Relaxed structures: Fm-3m Ir(111) on Fd-3m ZnAl2S4(110)

11 cells of Ir(111) on 1 of ZnAl2S4(110), with [2-31] along [1-10]; the film is strained by +3.6% and −2.8% in the plane and −0.1% along its normal. The learned potential PET-MAD placed the film on the substrate, for up to three pairs of terminations. DFT then relaxed up to 6 Å on each side of the interface, with the rest of the substrate held and the rest of the film rigid, and the same atoms of each slab alone.

The interface (Al24Ir66S48Zn12), relaxed in r2SCAN+rVV10:
150
Lattice="7.0583 0 0 0 9.9819 0 0 0 48" pbc="T T F"
S 7.057 0.901 6.862
S 7.054 6.536 7.344
Al 7.054 8.889 7.649
Zn 7.057 2.343 8.673
S 1.841 3.848 8.849
S 5.213 3.845 8.849
Al 1.514 6.059 9.148
Al 5.539 6.056 9.147
S 1.697 8.528 9.131
S 5.356 8.527 9.129
Zn 3.528 9.706 9.508
Al 3.527 3.751 10.472
S 3.527 6.124 10.484
S 0 1.146 10.856
S 3.529 1.405 10.893
S 7.056 6.344 10.858
Al 0 8.763 10.894
Al 1.746 1.295 12.526
Al 5.314 1.297 12.526
S 1.934 3.66 12.486
S 5.12 3.66 12.486
Zn 3.529 7.4 12.473
S 1.674 8.834 12.566
S 5.381 8.836 12.566
Zn 7.057 4.832 12.657
S 0 1.156 14.158
S 3.529 1.339 14.158
Al 3.529 3.743 14.288
Al 0 8.734 14.288
S 3.529 6.147 14.418
S 0 6.33 14.418
Zn 3.529 0 16.053
Zn 0 2.495 16.053
S 1.894 3.835 16.053
S 5.164 3.835 16.053
Al 1.765 6.239 16.053
Al 5.294 6.239 16.053
S 1.635 8.642 16.053
S 5.423 8.642 16.053
S 3.529 6.147 17.687
S 0 6.33 17.687
Al 3.529 3.743 17.817
Al 0 8.734 17.817
S 0 1.156 17.947
S 3.529 1.339 17.947
Al 1.765 1.248 19.582
Al 5.294 1.248 19.582
S 1.894 3.651 19.582
S 5.164 3.651 19.582
Zn 0 4.991 19.582
Zn 3.529 7.486 19.582
S 1.635 8.826 19.582
S 5.423 8.826 19.582
S 0 1.156 21.216
S 3.529 1.339 21.216
Al 3.529 3.743 21.346
Al 0 8.734 21.346
S 3.529 6.147 21.476
S 0 6.33 21.476
Zn 3.529 9.872 22.985
Zn 0.006 2.501 23.117
S 1.896 3.828 23.106
S 5.169 3.824 23.111
Al 1.709 6.239 23.149
Al 5.348 6.244 23.147
S 1.618 8.64 23.12
S 5.442 8.645 23.116
Al 3.537 3.752 24.826
S 3.531 6.134 24.757
S 7.054 6.256 24.796
S 3.501 1.336 24.859
S 7.051 1.149 25.034
Al 0.004 8.584 24.951
Zn 3.525 7.841 26.278
Al 1.845 1.099 26.443
Al 5.166 1.087 26.418
S 1.81 3.545 26.63
S 5.171 3.471 26.713
S 1.556 8.82 26.715
S 5.494 8.847 26.679
Zn 0.01 4.308 28.092
Al 3.428 3.713 28.216
S 3.458 0.892 28.283
S 3.819 6.618 28.528
Ir 4.277 5.01 30.126
Ir 5.585 0.449 30.232
Ir 3.606 2.241 30.161
Ir 6.189 3.163 30.243
Ir 1.653 4.081 30.204
Ir 6.846 5.91 30.192
Ir 2.294 6.848 30.198
Ir 4.932 7.74 30.194
Ir 0.392 8.625 30.238
Ir 2.952 9.556 30.19
Ir 0.996 1.356 30.252
Ir 3.21 3.797 32.337
Ir 7.037 0.167 32.387
Ir 2.552 1.069 32.418
Ir 5.118 1.997 32.398
Ir 0.639 2.898 32.411
Ir 5.767 4.726 32.373
Ir 1.291 5.622 32.393
Ir 3.835 6.536 32.437
Ir 6.407 7.414 32.382
Ir 1.932 8.348 32.364
Ir 4.493 9.243 32.374
Ir 4.083 0.789 34.602
Ir 6.648 1.688 34.588
Ir 2.161 2.602 34.577
Ir 4.727 3.509 34.575
Ir 0.233 4.411 34.595
Ir 2.8 5.324 34.589
Ir 5.375 6.236 34.585
Ir 0.876 7.138 34.596
Ir 3.446 8.063 34.591
Ir 6.012 8.954 34.591
Ir 1.504 9.85 34.588
Ir 5.605 0.497 36.795
Ir 1.114 1.404 36.795
Ir 3.68 2.312 36.795
Ir 6.247 3.219 36.795
Ir 1.755 4.126 36.795
Ir 4.322 5.034 36.795
Ir 6.889 5.941 36.795
Ir 2.397 6.849 36.795
Ir 4.964 7.756 36.795
Ir 0.472 8.664 36.795
Ir 3.039 9.571 36.795
Ir 0.073 0.203 38.987
Ir 2.639 1.111 38.987
Ir 5.206 2.018 38.987
Ir 0.714 2.926 38.987
Ir 3.281 3.833 38.987
Ir 5.848 4.741 38.987
Ir 1.356 5.648 38.987
Ir 3.923 6.556 38.987
Ir 6.489 7.463 38.987
Ir 1.998 8.37 38.987
Ir 4.564 9.278 38.987
Ir 4.164 0.82 41.141
Ir 6.731 1.727 41.141
Ir 2.239 2.635 41.141
Ir 4.806 3.542 41.141
Ir 0.314 4.45 41.141
Ir 2.881 5.357 41.141
Ir 5.448 6.265 41.141
Ir 0.956 7.172 41.141
Ir 3.523 8.079 41.141
Ir 6.089 8.987 41.141
Ir 1.598 9.894 41.141

The strained slab of Fm-3m Ir(111) alone (Ir66), relaxed in r2SCAN+rVV10:
66
Lattice="7.0583 0 0 0 9.9819 0 0 0 24" pbc="T T F"
Ir 5.524 0.44 6.557
Ir 1.033 1.347 6.557
Ir 3.599 2.255 6.557
Ir 6.166 3.162 6.557
Ir 1.674 4.069 6.557
Ir 4.241 4.977 6.557
Ir 6.808 5.884 6.557
Ir 2.316 6.792 6.557
Ir 4.883 7.699 6.557
Ir 0.391 8.607 6.557
Ir 2.958 9.514 6.557
Ir 7.049 0.153 8.705
Ir 2.558 1.061 8.705
Ir 5.124 1.968 8.705
Ir 0.633 2.876 8.705
Ir 3.2 3.783 8.705
Ir 5.766 4.691 8.705
Ir 1.274 5.598 8.705
Ir 3.841 6.505 8.705
Ir 6.408 7.413 8.705
Ir 1.916 8.32 8.705
Ir 4.483 9.228 8.705
Ir 4.091 0.761 10.907
Ir 6.657 1.669 10.907
Ir 2.166 2.576 10.907
Ir 4.732 3.484 10.907
Ir 0.241 4.391 10.907
Ir 2.807 5.299 10.907
Ir 5.374 6.206 10.907
Ir 0.882 7.114 10.907
Ir 3.449 8.021 10.907
Ir 6.016 8.928 10.907
Ir 1.524 9.836 10.907
Ir 5.604 0.48 13.115
Ir 1.112 1.387 13.115
Ir 3.679 2.295 13.115
Ir 6.245 3.202 13.115
Ir 1.754 4.11 13.115
Ir 4.32 5.017 13.115
Ir 6.887 5.925 13.115
Ir 2.395 6.832 13.115
Ir 4.962 7.74 13.115
Ir 0.47 8.647 13.115
Ir 3.037 9.555 13.115
Ir 0.071 0.187 15.307
Ir 2.638 1.094 15.307
Ir 5.205 2.002 15.307
Ir 0.713 2.909 15.307
Ir 3.279 3.817 15.307
Ir 5.846 4.724 15.307
Ir 1.355 5.632 15.307
Ir 3.921 6.539 15.307
Ir 6.488 7.447 15.307
Ir 1.996 8.354 15.307
Ir 4.563 9.261 15.307
Ir 4.163 0.803 17.461
Ir 6.73 1.711 17.461
Ir 2.238 2.618 17.461
Ir 4.805 3.526 17.461
Ir 0.313 4.433 17.461
Ir 2.88 5.34 17.461
Ir 5.446 6.248 17.461
Ir 0.955 7.155 17.461
Ir 3.521 8.063 17.461
Ir 6.088 8.97 17.461
Ir 1.596 9.878 17.461
